Relaxed structures from a DFT study of the reaction SiH2I2(g) → SiH2I* + I* (dissociative adsorption; the two halves go to neighbouring atoms of two dimers in one row) at whichever two nearby dimer atoms give the lowest path (bare Si and bare Si) on clean Si(001)-2×1

They can include metastable forms and reference structures, such as a clean host or a free molecule. Learned potentials proposed many of the starting structures, and made any amorphous part.

A slab (H34I2Si113), relaxed in r2SCAN+rVV10 with the first 64 atoms held:
149
Lattice="15.3748 0 0 0 15.3748 0 0 0 27.5" pbc="T T F"
H 1.922 0.789 6
H 5.766 0.789 6
H 9.609 0.789 6
H 13.453 0.789 6
H 1.922 3.055 6
H 5.766 3.055 6
H 9.609 3.055 6
H 13.453 3.055 6
H 1.922 4.633 6
H 5.766 4.633 6
H 9.609 4.633 6
H 13.453 4.633 6
H 1.922 6.899 6
H 5.766 6.899 6
H 9.609 6.899 6
H 13.453 6.899 6
H 1.922 8.476 6
H 5.766 8.476 6
H 9.609 8.476 6
H 13.453 8.476 6
H 1.922 10.742 6
H 5.766 10.742 6
H 9.609 10.742 6
H 13.453 10.742 6
H 1.922 12.32 6
H 5.766 12.32 6
H 9.609 12.32 6
H 13.453 12.32 6
H 1.922 14.586 6
H 5.766 14.586 6
H 9.609 14.586 6
H 13.453 14.586 6
Si 1.922 1.922 6.968
Si 5.766 1.922 6.968
Si 9.609 1.922 6.968
Si 13.453 1.922 6.968
Si 1.922 5.766 6.968
Si 5.766 5.766 6.968
Si 9.609 5.766 6.968
Si 13.453 5.766 6.968
Si 1.922 9.609 6.968
Si 5.766 9.609 6.968
Si 9.609 9.609 6.968
Si 13.453 9.609 6.968
Si 1.922 13.453 6.968
Si 5.766 13.453 6.968
Si 9.609 13.453 6.968
Si 13.453 13.453 6.968
Si 0 1.922 8.327
Si 3.844 1.922 8.327
Si 7.687 1.922 8.327
Si 11.531 1.922 8.327
Si 0 5.766 8.327
Si 3.844 5.766 8.327
Si 7.687 5.766 8.327
Si 11.531 5.766 8.327
Si 0 9.609 8.327
Si 3.844 9.609 8.327
Si 7.687 9.609 8.327
Si 11.531 9.609 8.327
Si 0 13.453 8.327
Si 3.844 13.453 8.327
Si 7.687 13.453 8.327
Si 11.531 13.453 8.327
Si 3.872 0 9.694
Si 7.635 0.001 9.693
Si 11.542 0.005 9.69
Si 15.315 0.003 9.681
Si 3.898 3.839 9.673
Si 7.673 3.84 9.683
Si 11.596 3.84 9.68
Si 15.354 3.843 9.688
Si 3.867 7.691 9.684
Si 7.64 7.689 9.682
Si 11.573 7.691 9.668
Si 15.323 7.687 9.678
Si 3.9 11.532 9.681
Si 7.656 11.53 9.684
Si 11.566 11.527 9.694
Si 15.35 11.531 9.687
Si 1.895 0.001 10.94
Si 1.951 3.843 10.941
Si 9.643 3.827 10.937
Si 1.899 7.686 10.943
Si 9.616 7.689 10.915
Si 1.946 11.532 10.942
Si 9.586 0.015 10.971
Si 9.604 11.522 10.967
Si 13.426 0.014 11.134
Si 5.781 3.826 11.119
Si 13.478 3.844 11.147
Si 5.748 7.698 11.136
Si 13.441 7.678 11.132
Si 5.779 11.54 11.143
Si 13.462 11.53 11.139
Si 5.752 15.373 11.163
Si 9.68 5.768 12.203
Si 1.919 1.922 12.269
Si 9.594 1.937 12.315
Si 1.925 5.764 12.271
Si 1.916 9.609 12.268
Si 9.57 9.581 12.272
Si 1.92 13.455 12.269
Si 9.543 13.454 12.28
Si 5.74 5.752 12.498
Si 13.464 9.602 12.535
Si 13.465 13.463 12.53
Si 5.77 1.932 12.566
Si 13.437 1.924 12.563
Si 13.449 5.767 12.553
Si 5.76 9.618 12.553
Si 5.78 13.448 12.574
Si 7.822 5.763 13.611
Si 0.101 1.816 13.803
Si 7.79 1.871 13.847
Si 3.735 2.031 13.805
Si 11.42 2.079 13.843
Si 3.745 5.653 13.806
Si 11.411 5.661 13.783
Si 0.104 5.871 13.802
Si 0.104 9.496 13.808
Si 11.422 9.568 13.763
Si 3.732 9.723 13.801
Si 7.786 9.665 13.812
Si 3.737 13.346 13.802
Si 7.802 13.466 13.849
Si 11.431 13.485 13.771
Si 0.104 13.566 13.804
Si 2.852 0 14.539
Si 10.453 0.085 14.546
Si 0.987 3.843 14.54
Si 2.859 7.687 14.528
Si 0.978 11.532 14.536
Si 10.427 11.532 14.544
Si 8.622 3.887 14.769
Si 8.388 7.64 14.896
Si 10.794 7.624 14.935
Si 8.231 11.543 15.207
Si 8.248 15.368 15.228
Si 0.627 0.005 15.263
Si 3.214 3.843 15.268
Si 10.963 3.89 15.317
Si 0.637 7.681 15.262
Si 3.201 11.535 15.26
Si 7.406 7.1 16.946
H 5.95 7.387 16.993
I 7.404 4.543 17.164
I 11.627 7.669 17.271
H 8.042 7.507 18.219

A slab (H34I2Si113), relaxed in r2SCAN+rVV10 with the first 64 atoms held:
149
Lattice="15.3748 0 0 0 15.3748 0 0 0 27.5" pbc="T T F"
H 1.922 0.789 6
H 5.766 0.789 6
H 9.609 0.789 6
H 13.453 0.789 6
H 1.922 3.055 6
H 5.766 3.055 6
H 9.609 3.055 6
H 13.453 3.055 6
H 1.922 4.633 6
H 5.766 4.633 6
H 9.609 4.633 6
H 13.453 4.633 6
H 1.922 6.899 6
H 5.766 6.899 6
H 9.609 6.899 6
H 13.453 6.899 6
H 1.922 8.476 6
H 5.766 8.476 6
H 9.609 8.476 6
H 13.453 8.476 6
H 1.922 10.742 6
H 5.766 10.742 6
H 9.609 10.742 6
H 13.453 10.742 6
H 1.922 12.32 6
H 5.766 12.32 6
H 9.609 12.32 6
H 13.453 12.32 6
H 1.922 14.586 6
H 5.766 14.586 6
H 9.609 14.586 6
H 13.453 14.586 6
Si 1.922 1.922 6.968
Si 5.766 1.922 6.968
Si 9.609 1.922 6.968
Si 13.453 1.922 6.968
Si 1.922 5.766 6.968
Si 5.766 5.766 6.968
Si 9.609 5.766 6.968
Si 13.453 5.766 6.968
Si 1.922 9.609 6.968
Si 5.766 9.609 6.968
Si 9.609 9.609 6.968
Si 13.453 9.609 6.968
Si 1.922 13.453 6.968
Si 5.766 13.453 6.968
Si 9.609 13.453 6.968
Si 13.453 13.453 6.968
Si 0 1.922 8.327
Si 3.844 1.922 8.327
Si 7.687 1.922 8.327
Si 11.531 1.922 8.327
Si 0 5.766 8.327
Si 3.844 5.766 8.327
Si 7.687 5.766 8.327
Si 11.531 5.766 8.327
Si 0 9.609 8.327
Si 3.844 9.609 8.327
Si 7.687 9.609 8.327
Si 11.531 9.609 8.327
Si 0 13.453 8.327
Si 3.844 13.453 8.327
Si 7.687 13.453 8.327
Si 11.531 13.453 8.327
Si 3.874 0.001 9.692
Si 7.642 0.004 9.698
Si 11.545 -0.001 9.691
Si 15.315 -0.001 9.683
Si 3.901 3.842 9.679
Si 7.652 3.839 9.676
Si 11.578 3.844 9.681
Si 15.359 3.841 9.683
Si 3.865 7.686 9.686
Si 7.623 7.692 9.675
Si 11.557 7.689 9.673
Si 15.32 7.691 9.675
Si 3.902 11.533 9.679
Si 7.675 11.529 9.689
Si 11.588 11.529 9.688
Si 15.353 11.53 9.69
Si 1.897 0 10.939
Si 1.951 3.843 10.944
Si 9.614 3.836 10.929
Si 1.894 7.687 10.941
Si 9.586 7.696 10.914
Si 1.951 11.531 10.942
Si 9.595 0.01 10.981
Si 9.638 11.525 10.962
Si 5.778 3.835 11.137
Si 13.475 3.836 11.125
Si 5.744 7.677 11.143
Si 13.437 7.699 11.125
Si 5.788 11.54 11.132
Si 13.425 15.37 11.141
Si 5.753 0.013 11.16
Si 13.473 11.53 11.152
Si 9.533 5.773 12.202
Si 1.927 1.919 12.27
Si 9.569 1.948 12.3
Si 1.917 5.767 12.271
Si 1.924 9.608 12.268
Si 9.647 9.587 12.265
Si 9.616 13.446 12.297
Si 1.923 13.454 12.268
Si 13.465 1.923 12.544
Si 5.766 5.752 12.547
Si 13.473 5.766 12.506
Si 5.747 9.614 12.527
Si 5.796 1.934 12.578
Si 13.452 9.604 12.562
Si 5.767 13.452 12.555
Si 13.449 13.454 12.563
Si 11.385 5.78 13.618
Si 7.789 9.575 13.741
Si 0.111 1.808 13.803
Si 3.747 2.033 13.803
Si 11.438 1.966 13.804
Si 7.798 5.647 13.78
Si 3.739 5.653 13.801
Si 0.098 5.873 13.804
Si 0.11 9.499 13.804
Si 3.736 9.719 13.807
Si 11.418 9.669 13.817
Si 11.428 13.34 13.835
Si 3.737 13.35 13.805
Si 0.109 13.562 13.805
Si 7.787 13.556 13.828
Si 7.822 1.985 13.852
Si 2.857 0.008 14.54
Si 0.983 3.841 14.535
Si 2.862 7.683 14.537
Si 0.992 11.531 14.537
Si 8.72 11.552 14.558
Si 10.49 15.349 14.565
Si 10.52 3.921 14.766
Si 8.395 7.628 14.919
Si 10.803 7.651 14.903
Si 8.28 0.055 15.188
Si 3.204 3.844 15.258
Si 8.202 3.856 15.296
Si 0.635 7.685 15.264
Si 3.214 11.535 15.264
Si 10.936 11.502 15.267
Si 0.63 15.373 15.269
Si 11.74 7.123 16.977
I 11.839 4.561 17.146
H 13.18 7.462 17.09
I 7.517 7.696 17.239
H 11.024 7.476 18.224

A slab (H34I2Si113), relaxed in r2SCAN+rVV10 with the first 64 atoms held:
149
Lattice="15.3748 0 0 0 15.3748 0 0 0 27.5" pbc="T T F"
H 1.922 0.789 6
H 5.766 0.789 6
H 9.609 0.789 6
H 13.453 0.789 6
H 1.922 3.055 6
H 5.766 3.055 6
H 9.609 3.055 6
H 13.453 3.055 6
H 1.922 4.633 6
H 5.766 4.633 6
H 9.609 4.633 6
H 13.453 4.633 6
H 1.922 6.899 6
H 5.766 6.899 6
H 9.609 6.899 6
H 13.453 6.899 6
H 1.922 8.476 6
H 5.766 8.476 6
H 9.609 8.476 6
H 13.453 8.476 6
H 1.922 10.742 6
H 5.766 10.742 6
H 9.609 10.742 6
H 13.453 10.742 6
H 1.922 12.32 6
H 5.766 12.32 6
H 9.609 12.32 6
H 13.453 12.32 6
H 1.922 14.586 6
H 5.766 14.586 6
H 9.609 14.586 6
H 13.453 14.586 6
Si 1.922 1.922 6.968
Si 5.766 1.922 6.968
Si 9.609 1.922 6.968
Si 13.453 1.922 6.968
Si 1.922 5.766 6.968
Si 5.766 5.766 6.968
Si 9.609 5.766 6.968
Si 13.453 5.766 6.968
Si 1.922 9.609 6.968
Si 5.766 9.609 6.968
Si 9.609 9.609 6.968
Si 13.453 9.609 6.968
Si 1.922 13.453 6.968
Si 5.766 13.453 6.968
Si 9.609 13.453 6.968
Si 13.453 13.453 6.968
Si 0 1.922 8.327
Si 3.844 1.922 8.327
Si 7.687 1.922 8.327
Si 11.531 1.922 8.327
Si 0 5.766 8.327
Si 3.844 5.766 8.327
Si 7.687 5.766 8.327
Si 11.531 5.766 8.327
Si 0 9.609 8.327
Si 3.844 9.609 8.327
Si 7.687 9.609 8.327
Si 11.531 9.609 8.327
Si 0 13.453 8.327
Si 3.844 13.453 8.327
Si 7.687 13.453 8.327
Si 11.531 13.453 8.327
Si 3.873 0.001 9.692
Si 7.642 0.004 9.698
Si 11.546 -0.001 9.691
Si 15.315 0 9.683
Si 3.9 3.842 9.678
Si 7.652 3.839 9.675
Si 11.578 3.844 9.681
Si 15.359 3.841 9.683
Si 3.864 7.686 9.686
Si 7.624 7.691 9.676
Si 11.557 7.689 9.674
Si 15.32 7.691 9.676
Si 3.902 11.533 9.678
Si 7.675 11.529 9.689
Si 11.589 11.529 9.688
Si 15.353 11.531 9.69
Si 1.897 0.001 10.938
Si 1.95 3.843 10.944
Si 9.613 3.836 10.928
Si 1.894 7.688 10.942
Si 9.587 7.694 10.915
Si 1.951 11.533 10.942
Si 9.596 0.009 10.98
Si 9.639 11.523 10.963
Si 5.776 3.835 11.136
Si 13.474 3.836 11.126
Si 5.744 7.677 11.142
Si 13.437 7.698 11.126
Si 5.789 11.54 11.132
Si 13.426 15.37 11.142
Si 5.753 0.012 11.16
Si 13.473 11.53 11.153
Si 9.533 5.771 12.203
Si 1.925 1.919 12.271
Si 9.567 1.947 12.298
Si 1.917 5.767 12.271
Si 1.926 9.61 12.268
Si 9.648 9.585 12.267
Si 9.617 13.445 12.297
Si 1.923 13.456 12.267
Si 13.464 1.923 12.545
Si 5.765 5.752 12.544
Si 13.472 5.765 12.508
Si 5.748 9.615 12.525
Si 5.793 1.934 12.576
Si 13.451 9.603 12.563
Si 5.766 13.452 12.554
Si 13.451 13.454 12.563
Si 11.384 5.778 13.622
Si 7.788 9.574 13.742
Si 0.111 1.808 13.806
Si 3.746 2.034 13.803
Si 7.818 1.988 13.848
Si 11.436 1.966 13.803
Si 7.795 5.645 13.777
Si 3.74 5.654 13.8
Si 0.099 5.873 13.805
Si 0.11 9.502 13.803
Si 3.739 9.721 13.807
Si 11.418 9.664 13.821
Si 11.43 13.34 13.835
Si 3.736 13.351 13.804
Si 0.11 13.563 13.807
Si 7.787 13.552 13.826
Si 2.855 0.009 14.539
Si 0.983 3.842 14.537
Si 2.867 7.685 14.537
Si 0.995 11.532 14.537
Si 8.722 11.55 14.559
Si 10.491 15.349 14.565
Si 10.512 3.919 14.765
Si 8.391 7.625 14.917
Si 10.8 7.646 14.909
Si 8.28 0.055 15.178
Si 0.629 -0.002 15.275
Si 3.205 3.845 15.259
Si 8.193 3.855 15.299
Si 0.64 7.69 15.259
Si 3.217 11.536 15.264
Si 10.937 11.501 15.266
Si 11.716 7.107 16.993
H 13.154 7.446 17.132
I 11.807 4.546 17.16
I 7.486 7.697 17.227
H 10.979 7.459 18.228

A slab (H34I2Si113), relaxed in r2SCAN+rVV10 with the first 64 atoms held:
149
Lattice="15.3748 0 0 0 15.3748 0 0 0 27.5" pbc="T T F"
H 1.922 0.789 6
H 5.766 0.789 6
H 9.609 0.789 6
H 13.453 0.789 6
H 1.922 3.055 6
H 5.766 3.055 6
H 9.609 3.055 6
H 13.453 3.055 6
H 1.922 4.633 6
H 5.766 4.633 6
H 9.609 4.633 6
H 13.453 4.633 6
H 1.922 6.899 6
H 5.766 6.899 6
H 9.609 6.899 6
H 13.453 6.899 6
H 1.922 8.476 6
H 5.766 8.476 6
H 9.609 8.476 6
H 13.453 8.476 6
H 1.922 10.742 6
H 5.766 10.742 6
H 9.609 10.742 6
H 13.453 10.742 6
H 1.922 12.32 6
H 5.766 12.32 6
H 9.609 12.32 6
H 13.453 12.32 6
H 1.922 14.586 6
H 5.766 14.586 6
H 9.609 14.586 6
H 13.453 14.586 6
Si 1.922 1.922 6.968
Si 5.766 1.922 6.968
Si 9.609 1.922 6.968
Si 13.453 1.922 6.968
Si 1.922 5.766 6.968
Si 5.766 5.766 6.968
Si 9.609 5.766 6.968
Si 13.453 5.766 6.968
Si 1.922 9.609 6.968
Si 5.766 9.609 6.968
Si 9.609 9.609 6.968
Si 13.453 9.609 6.968
Si 1.922 13.453 6.968
Si 5.766 13.453 6.968
Si 9.609 13.453 6.968
Si 13.453 13.453 6.968
Si 0 1.922 8.327
Si 3.844 1.922 8.327
Si 7.687 1.922 8.327
Si 11.531 1.922 8.327
Si 0 5.766 8.327
Si 3.844 5.766 8.327
Si 7.687 5.766 8.327
Si 11.531 5.766 8.327
Si 0 9.609 8.327
Si 3.844 9.609 8.327
Si 7.687 9.609 8.327
Si 11.531 9.609 8.327
Si 0 13.453 8.327
Si 3.844 13.453 8.327
Si 7.687 13.453 8.327
Si 11.531 13.453 8.327
Si 3.863 0.002 9.692
Si 7.627 0.002 9.689
Si 11.537 0.002 9.694
Si 15.308 0 9.683
Si 3.901 3.839 9.675
Si 7.674 3.84 9.682
Si 11.599 3.84 9.679
Si 15.358 3.843 9.684
Si 3.858 7.689 9.682
Si 7.634 7.688 9.678
Si 11.568 7.693 9.672
Si 15.315 7.688 9.682
Si 3.901 11.532 9.681
Si 7.669 11.531 9.686
Si 11.581 11.527 9.693
Si 15.35 11.531 9.686
Si 1.889 0.001 10.942
Si 1.953 3.843 10.94
Si 9.644 3.827 10.933
Si 1.892 7.686 10.945
Si 9.603 7.693 10.915
Si 1.946 11.532 10.939
Si 9.572 0.013 10.968
Si 9.623 11.524 10.965
Si 13.421 0.003 11.145
Si 5.786 3.827 11.123
Si 13.485 3.842 11.14
Si 5.741 7.69 11.126
Si 13.434 7.687 11.143
Si 5.789 11.541 11.137
Si 13.473 11.53 11.148
Si 5.744 0.006 11.155
Si 9.687 5.768 12.199
Si 1.921 1.924 12.27
Si 9.6 1.935 12.307
Si 1.927 5.763 12.272
Si 1.914 9.612 12.268
Si 9.627 9.585 12.273
Si 1.919 13.453 12.268
Si 9.603 13.454 12.284
Si 5.744 5.753 12.504
Si 13.454 5.763 12.545
Si 5.741 9.613 12.533
Si 5.775 1.931 12.572
Si 13.444 1.924 12.554
Si 13.445 9.608 12.557
Si 5.766 13.455 12.56
Si 13.448 13.455 12.553
Si 7.833 5.763 13.613
Si 0.101 1.816 13.802
Si 7.803 1.869 13.845
Si 3.737 2.033 13.807
Si 11.429 2.065 13.827
Si 3.747 5.651 13.808
Si 11.422 5.66 13.776
Si 0.105 5.868 13.801
Si 0.101 9.501 13.808
Si 7.77 9.576 13.776
Si 3.728 9.723 13.802
Si 11.407 9.671 13.803
Si 3.733 13.346 13.805
Si 11.42 13.368 13.81
Si 0.103 13.558 13.804
Si 7.79 13.579 13.827
Si 2.85 0.003 14.537
Si 10.547 0.035 14.542
Si 0.989 3.842 14.542
Si 2.859 7.684 14.528
Si 0.988 11.53 14.543
Si 8.717 11.569 14.558
Si 8.642 3.884 14.761
Si 8.462 7.619 14.908
Si 10.872 7.654 14.912
Si 10.929 11.52 15.233
Si 0.627 0.001 15.258
Si 8.325 0.026 15.261
Si 3.217 3.842 15.273
Si 10.981 3.881 15.311
Si 0.639 7.682 15.255
Si 3.214 11.534 15.269
Si 7.437 7.106 16.943
H 5.984 7.41 16.962
I 7.427 4.558 17.174
I 11.664 7.636 17.263
H 8.057 7.528 18.22

A slab (H34I2Si113), relaxed in r2SCAN+rVV10 with the first 64 atoms held:
149
Lattice="15.3748 0 0 0 15.3748 0 0 0 27.5" pbc="T T F"
H 1.922 0.789 6
H 5.766 0.789 6
H 9.609 0.789 6
H 13.453 0.789 6
H 1.922 3.055 6
H 5.766 3.055 6
H 9.609 3.055 6
H 13.453 3.055 6
H 1.922 4.633 6
H 5.766 4.633 6
H 9.609 4.633 6
H 13.453 4.633 6
H 1.922 6.899 6
H 5.766 6.899 6
H 9.609 6.899 6
H 13.453 6.899 6
H 1.922 8.476 6
H 5.766 8.476 6
H 9.609 8.476 6
H 13.453 8.476 6
H 1.922 10.742 6
H 5.766 10.742 6
H 9.609 10.742 6
H 13.453 10.742 6
H 1.922 12.32 6
H 5.766 12.32 6
H 9.609 12.32 6
H 13.453 12.32 6
H 1.922 14.586 6
H 5.766 14.586 6
H 9.609 14.586 6
H 13.453 14.586 6
Si 1.922 1.922 6.968
Si 5.766 1.922 6.968
Si 9.609 1.922 6.968
Si 13.453 1.922 6.968
Si 1.922 5.766 6.968
Si 5.766 5.766 6.968
Si 9.609 5.766 6.968
Si 13.453 5.766 6.968
Si 1.922 9.609 6.968
Si 5.766 9.609 6.968
Si 9.609 9.609 6.968
Si 13.453 9.609 6.968
Si 1.922 13.453 6.968
Si 5.766 13.453 6.968
Si 9.609 13.453 6.968
Si 13.453 13.453 6.968
Si 0 1.922 8.327
Si 3.844 1.922 8.327
Si 7.687 1.922 8.327
Si 11.531 1.922 8.327
Si 0 5.766 8.327
Si 3.844 5.766 8.327
Si 7.687 5.766 8.327
Si 11.531 5.766 8.327
Si 0 9.609 8.327
Si 3.844 9.609 8.327
Si 7.687 9.609 8.327
Si 11.531 9.609 8.327
Si 0 13.453 8.327
Si 3.844 13.453 8.327
Si 7.687 13.453 8.327
Si 11.531 13.453 8.327
Si 3.859 0 9.688
Si 7.622 -0.001 9.683
Si 11.543 -0.001 9.686
Si 15.31 0 9.682
Si 3.903 3.842 9.682
Si 7.673 3.843 9.688
Si 11.588 3.844 9.689
Si 15.356 3.844 9.686
Si 3.858 7.687 9.685
Si 7.628 7.687 9.677
Si 11.563 7.687 9.675
Si 15.316 7.687 9.682
Si 3.905 11.533 9.679
Si 7.67 11.534 9.685
Si 11.589 11.531 9.686
Si 15.357 11.532 9.684
Si 1.888 0.002 10.941
Si 1.95 3.847 10.943
Si 1.893 7.688 10.947
Si 9.594 7.683 10.915
Si 1.952 11.534 10.938
Si 9.632 11.532 10.95
Si 9.573 15.37 10.944
Si 9.634 3.844 10.96
Si 5.737 -0.001 11.147
Si 13.423 0 11.141
Si 5.791 3.835 11.138
Si 13.479 3.847 11.144
Si 5.741 7.687 11.133
Si 13.434 7.685 11.142
Si 5.791 11.541 11.136
Si 13.48 11.529 11.141
Si 9.641 9.593 12.237
Si 1.918 1.924 12.268
Si 9.602 1.913 12.279
Si 1.922 5.766 12.277
Si 9.647 5.782 12.258
Si 1.927 9.615 12.268
Si 1.922 13.455 12.267
Si 9.609 13.453 12.283
Si 13.454 1.922 12.549
Si 5.75 5.763 12.535
Si 5.751 9.614 12.532
Si 13.454 9.609 12.547
Si 13.456 13.452 12.547
Si 5.762 1.918 12.561
Si 13.453 5.765 12.558
Si 5.767 13.454 12.561
Si 7.799 5.798 13.742
Si 7.803 9.581 13.735
Si 0.104 1.82 13.804
Si 7.789 1.79 13.82
Si 3.729 2.03 13.808
Si 11.428 2.014 13.804
Si 3.738 5.654 13.811
Si 11.418 5.708 13.797
Si 0.104 5.875 13.812
Si 0.108 9.508 13.799
Si 3.74 9.726 13.807
Si 11.41 9.659 13.768
Si 3.733 13.35 13.808
Si 11.435 13.346 13.812
Si 0.106 13.561 13.802
Si 7.793 13.571 13.828
Si 2.837 0.002 14.538
Si 8.717 3.802 14.519
Si 2.867 7.692 14.535
Si 0.993 11.533 14.538
Si 8.729 11.565 14.535
Si 0.985 3.849 14.551
Si 10.549 15.367 14.558
Si 8.49 7.691 14.973
Si 10.901 7.69 14.973
Si 10.912 3.855 15.21
Si 0.646 7.695 15.249
Si 10.941 11.496 15.222
Si 0.613 0.002 15.263
Si 3.214 3.843 15.273
Si 3.217 11.537 15.27
Si 8.323 15.371 15.288
H 12.896 9.003 17.033
Si 11.923 7.882 17.078
I 7.455 7.695 17.222
I 13.256 5.864 17.572
H 10.985 8.077 18.208
